Relaxed surfaces of Hf3B6TaCd2 (P3m1)

Miller indices refer to the conventional cell with roughly a = 3.1 Å, c = 17.6 Å. A slab's termination, or an adsorbate's site, needn't be the most stable one. Unless it was free, the lattice is the bulk crystal's, which may come from another functional.

A (0001) slab (6 B, 2 Cd, 3 Hf and 1 Ta atoms), relaxed in r2SCAN with the first 4 atoms held:
12
Lattice="3.1429 0 0 -1.5715 2.7219 0 0 0 30.0814" pbc="T T F"
Ta 0 0 13.286
B 1.571 0.907 14.923
B 0 1.815 14.926
Hf 0 0 16.639
Cd 1.571 0.907 7.453
Hf 0 0 9.995
B 1.571 0.907 11.642
B 0 1.815 11.632
B 1.571 0.907 18.404
B 0 1.815 18.394
Hf 0 0 20.075
Cd 0 1.815 22.631

A (11-20) slab (42 B, 14 Cd, 21 Hf and 7 Ta atoms), relaxed in r2SCAN:
84
Lattice="5.4437 0 0 0 17.5518 0 0 0 24.4288" pbc="T T F"
Hf 2.698 0.273 7.389
Hf 2.748 9.772 7.372
B 4.531 1.742 7.531
B 0.903 1.757 7.539
Hf 2.722 6.567 7.483
B 0.896 8.329 7.516
B 4.555 8.314 7.526
Cd 4.503 12.528 7.544
Cd 0.95 15.095 7.537
Ta 2.72 3.347 7.642
B 0.893 4.868 7.572
B 4.548 4.862 7.571
Cd 1.853 12.511 8.818
Cd 3.599 15.095 8.829
Hf 0.003 0.043 8.948
Hf 0 6.631 9.025
Hf 5.434 10.015 8.969
B 1.812 1.669 9.087
B 3.629 1.677 9.085
Ta 5.442 3.29 9.061
B 1.81 4.944 9.108
B 3.631 4.946 9.109
B 1.82 8.339 9.058
B 3.622 8.345 9.064
B 0.909 1.619 10.641
B 4.532 1.607 10.64
B 0.906 8.417 10.635
B 4.535 8.403 10.637
Hf 2.725 10.056 10.597
Cd 4.555 12.593 10.646
Cd 0.909 15.02 10.647
Hf 2.717 17.543 10.603
Ta 2.72 3.28 10.664
B 0.913 4.94 10.664
B 4.529 4.937 10.664
Hf 2.721 6.66 10.654
B 1.814 1.606 12.214
B 3.629 1.614 12.214
Ta 0.002 3.269 12.214
B 1.809 4.94 12.214
B 3.633 4.94 12.214
Hf 5.441 6.667 12.214
B 1.81 8.414 12.214
B 3.63 8.421 12.214
Hf 5.442 10.073 12.214
Cd 1.868 12.556 12.214
Cd 3.599 15.05 12.214
Hf 5.441 17.542 12.214
B 0.909 1.619 13.787
B 4.532 1.607 13.789
Ta 2.72 3.28 13.765
B 0.913 4.94 13.764
B 4.529 4.937 13.765
Hf 2.721 6.66 13.774
B 0.906 8.417 13.794
B 4.535 8.403 13.792
Hf 2.725 10.056 13.831
Cd 4.555 12.593 13.783
Cd 0.909 15.02 13.782
Hf 2.717 17.543 13.826
B 1.812 1.669 15.342
B 3.629 1.677 15.344
B 1.81 4.944 15.321
B 3.631 4.946 15.32
Ta 5.442 3.29 15.368
Hf 0 6.631 15.404
B 1.82 8.339 15.37
B 3.622 8.345 15.364
Hf 0.003 0.043 15.481
Hf 5.434 10.015 15.46
Cd 1.853 12.511 15.611
Cd 3.599 15.095 15.6
Ta 2.72 3.347 16.787
B 4.531 1.742 16.898
B 0.903 1.757 16.89
B 0.893 4.868 16.857
B 4.548 4.862 16.858
Hf 2.722 6.567 16.945
B 0.896 8.329 16.913
B 4.555 8.314 16.903
Cd 4.503 12.528 16.885
Cd 0.95 15.095 16.892
Hf 2.698 0.273 17.04
Hf 2.748 9.772 17.056

A (11-21) slab (42 B, 14 Cd, 21 Hf and 7 Ta atoms), relaxed in r2SCAN with the first 34 atoms held:
84
Lattice="5.4437 0 0 2.7219 17.622 0 0 0 25.7361" pbc="T T F"
Hf 2.722 17.062 10.854
B 1.815 1.066 10.999
B 3.629 1.074 11
Ta 5.444 2.709 11.146
B 1.815 4.342 11.293
B 3.629 4.34 11.292
Hf 5.444 6.049 11.445
B 1.815 7.793 11.602
B 3.629 7.802 11.602
Hf 5.444 9.469 11.752
Cd 7.258 11.967 11.975
Cd 3.629 14.428 12.196
Hf 5.444 16.922 12.419
B 0.907 0.933 12.565
B 4.536 0.926 12.564
Ta 2.722 2.569 12.712
B 0.907 4.2 12.858
B 4.536 4.202 12.858
Hf 2.722 5.908 13.011
B 4.536 7.653 13.167
B 6.351 7.662 13.168
Hf 2.722 9.329 13.317
Cd 4.536 11.827 13.541
Cd 6.351 14.288 13.761
Hf 2.722 16.782 13.984
B 1.815 0.786 14.13
B 3.629 0.793 14.13
Ta 5.444 2.429 14.277
B 1.815 4.062 14.423
B 3.629 4.06 14.423
Hf 5.444 5.768 14.576
B 1.815 7.513 14.732
B 3.629 7.522 14.733
Hf 5.444 9.189 14.882
Cd 6.491 14.834 7.692
Hf 8.15 17.586 7.665
B 1.81 1.426 7.91
B 3.626 1.436 7.915
Ta 5.443 3.026 8.148
B 1.828 4.55 8.211
B 3.616 4.555 8.211
Hf 5.447 6.265 8.287
B 1.838 7.998 8.499
B 3.622 8.015 8.491
Hf 5.48 9.458 8.466
Cd 1.926 12.164 8.665
Cd 3.712 14.72 8.877
Hf 5.45 17.25 9.201
B 0.908 1.241 9.453
B 4.536 1.236 9.454
Ta 2.721 2.851 9.553
B 0.911 4.495 9.748
B 4.534 4.494 9.746
Hf 2.725 6.182 9.826
B 4.546 7.885 10.026
B 6.344 7.889 10.034
Hf 2.715 9.562 10.091
Cd 4.665 12.054 10.052
Cd 6.36 14.539 10.695
Cd 1.813 11.715 15.036
B 0.905 0.687 15.688
B 4.534 0.682 15.684
Cd 3.512 14.183 15.672
Hf 5.445 16.672 15.67
Ta 2.718 2.293 15.868
B 0.909 3.947 15.971
B 4.533 3.944 15.972
Hf 2.723 5.621 16.195
B 4.545 7.328 16.293
B 6.344 7.335 16.29
Hf 2.717 8.994 16.502
Cd 4.465 11.52 16.867
Cd 6.246 14.091 17.089
B 1.807 0.608 17.24
B 3.62 0.626 17.233
Ta 5.441 2.221 17.286
Hf 2.689 16.765 17.259
B 1.827 3.731 17.494
B 3.614 3.734 17.494
Hf 5.445 5.435 17.721
B 1.836 7.195 17.822
B 3.619 7.202 17.826
Cd 7.131 11.424 18.035
Hf 5.461 8.64 18.075

A (11-23) slab (42 B, 14 Cd, 21 Hf and 7 Ta atoms), relaxed in r2SCAN with the first 36 atoms held:
84
Lattice="5.4437 0 0 2.7219 18.1739 0 0 0 26.7179" pbc="T T F"
B 4.536 7.692 11.193
B 6.351 7.701 11.195
Ta 5.444 2.355 11.387
Cd 3.629 14.533 11.403
Hf 2.722 9.317 11.63
B 1.815 3.938 11.812
B 3.629 3.936 11.811
Hf 5.444 16.952 12.053
Hf 5.444 5.593 12.256
Cd 4.536 11.74 12.28
B 0.907 0.362 12.478
B 4.536 0.354 12.476
B 1.815 7.284 12.711
B 3.629 7.293 12.713
Ta 2.722 1.947 12.904
Cd 6.351 14.126 12.921
Hf 5.444 8.91 13.147
B 0.907 3.529 13.329
B 4.536 3.531 13.33
Hf 2.722 16.544 13.571
Hf 2.722 5.185 13.774
Cd 1.815 11.332 13.798
B 4.536 18.12 13.994
B 6.351 18.128 13.996
B 4.536 6.877 14.228
B 6.351 6.886 14.231
Ta 5.444 1.54 14.422
Cd 3.629 13.718 14.439
Hf 2.722 8.502 14.665
B 1.815 3.123 14.847
B 3.629 3.121 14.847
Hf 5.444 16.137 15.088
Hf 5.444 4.778 15.292
Cd 4.536 10.925 15.316
B 3.629 17.72 15.514
B 7.258 17.713 15.512
Hf 5.482 0.27 7.521
B 1.82 1.662 7.98
B 3.639 1.652 7.973
Cd 3.79 15.407 8.399
Ta 5.447 3.205 8.491
B 1.829 4.7 8.819
B 3.622 4.703 8.82
Hf 5.461 17.846 8.969
Hf 5.445 6.393 9.199
Cd 4.759 12.633 9.309
B 0.919 1.225 9.475
B 4.542 1.217 9.466
B 1.837 8.083 9.723
B 3.606 8.085 9.721
Cd 6.488 14.979 9.688
Ta 2.728 2.788 9.836
Hf 5.436 9.544 9.94
B 0.912 4.374 10.318
B 4.536 4.374 10.317
Cd 1.994 12.07 10.326
Hf 2.72 17.373 10.501
Hf 2.721 6.032 10.686
B 1.816 0.765 10.962
B 3.636 0.769 10.96
B 1.809 6.454 15.745
B 3.625 6.459 15.745
Ta 2.722 1.108 15.967
Hf 5.442 8.047 16.212
B 0.908 2.721 16.35
B 4.532 2.72 16.349
Cd 6.181 13.379 16.361
Hf 2.725 15.889 16.759
Hf 2.716 4.335 16.869
Cd 1.674 10.468 17.034
B 4.545 17.365 16.994
B 6.34 17.367 16.993
B 4.532 5.983 17.244
Ta 5.442 0.778 17.341
B 6.337 5.992 17.252
Cd 3.426 12.813 17.422
Hf 2.701 7.597 17.724
B 1.824 2.243 17.809
B 3.614 2.246 17.812
Hf 5.44 3.876 18.329
Cd 4.389 10.035 18.296
B 1.819 5.619 18.748
B 3.609 5.609 18.743
Hf 5.407 6.972 19.202

A (11-22) slab (42 B, 14 Cd, 21 Hf and 7 Ta atoms), relaxed in r2SCAN with the first 33 atoms held:
84
Lattice="5.4437 0 0 0 17.831 0 0 0 26.498" pbc="T T F"
Ta 0 2.677 11.172
Cd 4.536 12.104 11.264
B 1.815 4.291 11.461
B 3.629 4.289 11.461
Cd 0.907 14.536 11.699
Hf 0 5.978 11.763
B 1.815 7.702 12.072
B 3.629 7.711 12.073
Hf 2.722 17.001 12.141
B 0.907 0.784 12.43
B 4.536 0.776 12.428
Hf 0 9.358 12.368
Ta 2.722 2.4 12.719
Cd 1.815 11.827 12.811
B 0.907 4.012 13.008
B 4.536 4.014 13.008
Cd 3.629 14.259 13.246
Hf 2.722 5.701 13.31
B 0.907 7.434 13.62
B 4.536 7.425 13.619
Hf 0 16.724 13.687
Hf 2.722 9.081 13.915
B 1.815 0.499 13.975
B 3.629 0.507 13.976
Ta 0 2.123 14.266
Cd 4.536 11.55 14.357
B 1.815 3.737 14.555
B 3.629 3.735 14.555
Cd 0.907 13.982 14.793
Hf 0 5.424 14.857
B 1.815 7.148 15.166
B 3.629 7.157 15.167
Hf 2.722 16.447 15.234
Hf 0.041 0.254 7.499
B 1.822 1.677 7.84
B 3.637 1.665 7.836
Ta 0.004 3.26 8.215
B 1.831 4.773 8.411
B 3.621 4.777 8.411
Hf 0.001 6.486 8.642
Cd 1.034 15.138 8.618
B 1.827 8.194 9.005
B 3.619 8.215 8.999
Hf 2.738 17.605 8.997
Hf 0.027 9.667 9.13
B 0.919 1.375 9.366
B 4.542 1.365 9.356
Ta 2.729 2.961 9.592
Cd 1.83 12.349 9.591
B 0.911 4.584 9.934
B 4.536 4.584 9.932
Cd 3.702 14.78 9.977
Hf 2.723 6.262 10.158
B 0.897 7.94 10.522
B 4.542 7.937 10.515
Hf 5.436 17.277 10.561
Hf 2.708 9.604 10.728
B 1.815 1.049 10.884
B 3.636 1.053 10.883
B 0.908 0.246 15.504
B 4.536 0.232 15.503
Hf 5.441 8.768 15.507
Ta 2.723 1.828 15.835
Cd 1.821 11.266 15.822
B 0.909 3.465 16.085
B 4.534 3.462 16.085
Hf 2.722 5.108 16.457
B 0.897 6.803 16.71
B 4.539 6.797 16.713
Cd 3.37 13.823 16.805
Hf 5.442 16.345 16.9
B 1.82 0.005 17.018
B 3.617 0.006 17.015
Hf 2.702 8.427 17.083
Ta 5.442 1.612 17.234
B 1.826 3.106 17.58
B 3.615 3.11 17.58
Cd 4.353 10.882 17.67
Cd 0.577 13.296 17.778
Hf 0 4.774 17.964
B 1.83 6.51 18.222
B 3.612 6.52 18.228
Hf 0.011 7.917 18.623
Cd 1.575 10.665 18.794

A (11-22) slab (42 B, 14 Cd, 21 Hf and 7 Ta atoms), relaxed in r2SCAN with the first 34 atoms held:
84
Lattice="5.4437 0 0 0 17.831 0 0 0 26.9395" pbc="T T F"
B 0.907 0.23 11.324
B 4.536 0.222 11.323
Ta 2.722 1.846 11.614
Cd 1.815 11.273 11.705
B 0.907 3.458 11.902
B 4.536 3.46 11.903
Cd 3.629 13.705 12.141
Hf 2.722 5.147 12.205
B 0.907 6.88 12.515
B 4.536 6.871 12.513
Hf 0 16.17 12.582
Hf 2.722 8.527 12.81
B 1.815 17.776 12.87
B 3.629 17.784 12.871
Ta 0 1.569 13.16
Cd 4.536 10.996 13.252
B 1.815 3.183 13.449
B 3.629 3.181 13.449
Cd 0.907 13.428 13.687
Hf 0 4.87 13.751
B 1.815 6.594 14.06
B 3.629 6.603 14.062
Hf 2.722 15.893 14.129
Hf 0 8.25 14.357
B 0.907 17.507 14.418
B 4.536 17.499 14.417
Ta 2.722 1.292 14.707
Cd 1.815 10.719 14.799
B 0.907 2.904 14.996
B 4.536 2.906 14.996
Cd 3.629 13.151 15.234
Hf 2.722 4.593 15.298
B 0.907 6.326 15.609
B 4.536 6.317 15.607
Cd 1.116 14.626 7.666
Hf 2.726 17.264 7.901
B 0.911 0.868 8.282
B 4.54 0.863 8.277
Ta 2.724 2.435 8.655
B 4.551 3.947 8.852
B 0.895 3.953 8.854
Cd 3.785 14.248 9.012
Hf 2.723 5.652 9.079
B 0.896 7.385 9.441
B 4.55 7.363 9.446
Hf 0.012 16.778 9.41
Hf 2.75 8.835 9.568
B 1.817 0.534 9.794
B 3.636 0.543 9.797
Cd 4.542 11.498 9.949
Ta 0.003 2.134 10.037
B 1.813 3.753 10.375
B 3.633 3.754 10.377
Hf 0.001 5.43 10.603
Cd 0.984 13.923 10.612
B 1.82 7.106 10.956
B 3.618 7.11 10.964
Hf 2.723 16.454 11.011
Hf 5.428 8.775 11.168
Hf 0.012 15.626 15.791
Hf 2.721 7.943 15.927
B 1.816 17.253 15.952
B 3.632 17.258 15.956
Ta 5.443 1.011 16.282
Cd 4.456 10.5 16.325
B 1.812 2.645 16.529
B 3.631 2.648 16.529
Hf 5.441 4.294 16.9
Cd 0.917 12.919 16.986
B 1.815 5.981 17.148
B 3.618 5.989 17.149
Hf 2.698 15.559 17.358
Hf 5.427 7.634 17.495
B 4.534 17.033 17.493
B 0.908 17.052 17.49
Ta 2.722 0.807 17.684
Cd 1.655 10.151 17.914
B 0.894 2.303 18.024
B 4.548 2.299 18.024
Hf 2.72 3.969 18.405
B 0.886 5.72 18.663
B 4.55 5.715 18.658
Hf 2.718 7.126 19.045
Cd 4.317 9.77 19.276

A (11-24) slab (42 B, 14 Cd, 21 Hf and 7 Ta atoms), relaxed in r2SCAN with the first 36 atoms held:
84
Lattice="5.4437 0 0 0 18.6435 0 0 0 27.2715" pbc="T T F"
Ta 0 2.031 11.565
Cd 1.815 11.842 11.741
B 0.907 7.375 11.81
B 4.536 7.366 11.807
Hf 2.722 17.055 11.938
B 1.815 3.574 12.118
B 3.629 3.572 12.117
Hf 2.722 8.95 12.374
B 0.907 18.599 12.491
B 4.536 18.591 12.489
Cd 3.629 14.167 12.573
Hf 0 5.187 12.696
Ta 2.722 1.501 13.045
Cd 4.536 11.312 13.22
B 1.815 6.836 13.286
B 3.629 6.845 13.289
Hf 0 16.525 13.418
B 0.907 3.043 13.597
B 4.536 3.044 13.598
Hf 0 8.42 13.854
B 1.815 18.061 13.968
B 3.629 18.069 13.971
Cd 0.907 13.638 14.053
Hf 2.722 4.657 14.175
Ta 0 0.971 14.524
Cd 1.815 10.782 14.699
B 0.907 6.315 14.769
B 4.536 6.306 14.766
Hf 2.722 15.995 14.897
B 1.815 2.515 15.077
B 3.629 2.513 15.076
Hf 2.722 7.89 15.333
B 4.536 17.532 15.448
Cd 3.629 13.108 15.532
B 0.907 17.539 15.45
Hf 0 4.128 15.655
Hf 0.03 0.297 7.525
B 1.824 1.614 8.12
B 3.631 1.606 8.11
Cd 0.899 15.939 8.12
Ta 0.003 3.117 8.752
Hf 2.746 18.186 8.936
B 1.829 4.578 9.198
B 3.621 4.579 9.198
B 0.919 1.057 9.567
B 4.541 1.054 9.559
Cd 3.7 15.212 9.569
Hf 0.001 6.229 9.715
Ta 2.726 2.589 10.059
Cd 4.598 12.347 10.274
B 1.841 7.874 10.374
B 3.607 7.874 10.372
Hf 5.43 17.592 10.418
B 0.911 4.13 10.666
B 4.536 4.13 10.665
Hf 5.44 9.31 10.694
B 1.813 0.476 11.009
B 3.635 0.483 11.011
Cd 0.99 14.686 10.988
Hf 2.722 5.75 11.166
Ta 2.721 0.418 16.029
B 1.811 5.764 16.244
B 3.628 5.77 16.246
Cd 4.456 10.256 16.285
B 0.908 1.993 16.54
B 4.532 1.992 16.54
Hf 5.443 15.618 16.559
Hf 0.007 7.322 16.842
B 1.823 17.07 16.899
B 3.614 17.07 16.896
Cd 0.854 12.596 17.007
Hf 2.717 3.555 17.187
Ta 5.442 18.622 17.37
B 0.893 5.178 17.706
B 4.533 5.172 17.699
Cd 1.748 9.721 17.723
B 1.822 1.397 17.959
B 3.615 1.399 17.958
Hf 2.697 6.748 18.314
Hf 5.44 2.979 18.604
Cd 4.574 8.973 19.147
B 1.825 4.684 19.165
B 3.607 4.675 19.154
Hf 5.414 5.965 19.75

A (11-21) slab (42 B, 14 Cd, 21 Hf and 7 Ta atoms), relaxed in r2SCAN with the first 32 atoms held:
84
Lattice="5.4437 0 0 2.7219 17.622 0 0 0 25.7331" pbc="T T F"
Ta 5.444 2.989 10.923
B 1.815 4.622 11.069
B 3.629 4.62 11.069
Hf 5.444 6.329 11.222
B 1.815 8.073 11.378
B 3.629 8.082 11.379
Hf 5.444 9.749 11.528
Cd 7.258 12.248 11.752
Cd 3.629 14.708 11.972
Hf 5.444 17.203 12.196
B 0.907 1.214 12.342
B 4.536 1.206 12.341
Ta 2.722 2.849 12.488
B 0.907 4.48 12.634
B 4.536 4.482 12.634
Hf 2.722 6.189 12.787
B 4.536 7.933 12.943
B 6.351 7.942 12.944
Hf 2.722 9.609 13.093
Cd 4.536 12.108 13.317
Cd 6.351 14.568 13.537
Hf 2.722 17.062 13.761
B 1.815 1.066 13.906
B 3.629 1.074 13.907
Ta 5.444 2.709 14.053
B 1.815 4.342 14.2
B 3.629 4.34 14.199
Hf 5.444 6.049 14.352
B 1.815 7.793 14.509
B 3.629 7.802 14.509
Hf 5.444 9.469 14.659
Cd 7.258 11.967 14.882
Hf 5.48 0.278 7.459
B 1.82 1.712 7.689
B 3.631 1.7 7.682
Ta 5.444 3.314 7.926
B 1.83 4.834 7.99
B 3.619 4.839 7.988
Hf 5.448 6.553 8.067
B 1.835 8.288 8.276
B 3.623 8.302 8.268
Hf 5.47 9.749 8.266
Cd 7.281 12.489 8.66
Cd 3.644 15.053 8.721
Hf 5.45 17.539 9
B 0.915 1.538 9.235
B 4.538 1.527 9.226
Ta 2.727 3.136 9.328
B 0.912 4.779 9.525
B 4.535 4.78 9.523
Hf 2.725 6.468 9.603
B 4.547 8.163 9.806
B 6.345 8.17 9.814
Hf 2.721 9.838 9.874
Cd 4.583 12.366 9.907
Cd 6.332 14.855 10.229
Hf 2.713 17.337 10.591
B 1.814 1.339 10.778
B 3.635 1.344 10.776
Cd 3.584 14.461 15.098
Hf 5.442 16.952 15.44
B 4.536 0.949 15.461
B 0.905 0.961 15.461
Ta 2.722 2.57 15.645
B 0.91 4.219 15.747
B 4.533 4.216 15.748
Hf 2.724 5.894 15.969
B 4.544 7.6 16.072
B 6.343 7.608 16.068
Hf 2.711 9.258 16.304
Cd 4.569 11.717 16.647
B 1.81 0.885 17.009
B 3.624 0.889 17.005
Cd 6.18 14.385 16.971
Hf 2.711 17.01 17.037
Ta 5.443 2.488 17.061
B 1.828 4.003 17.269
B 3.615 4.007 17.269
Hf 5.447 5.698 17.499
B 1.833 7.444 17.6
B 3.619 7.46 17.607
Hf 5.47 8.877 17.881
Cd 7.163 11.602 17.964
Cd 3.419 14.066 18.032
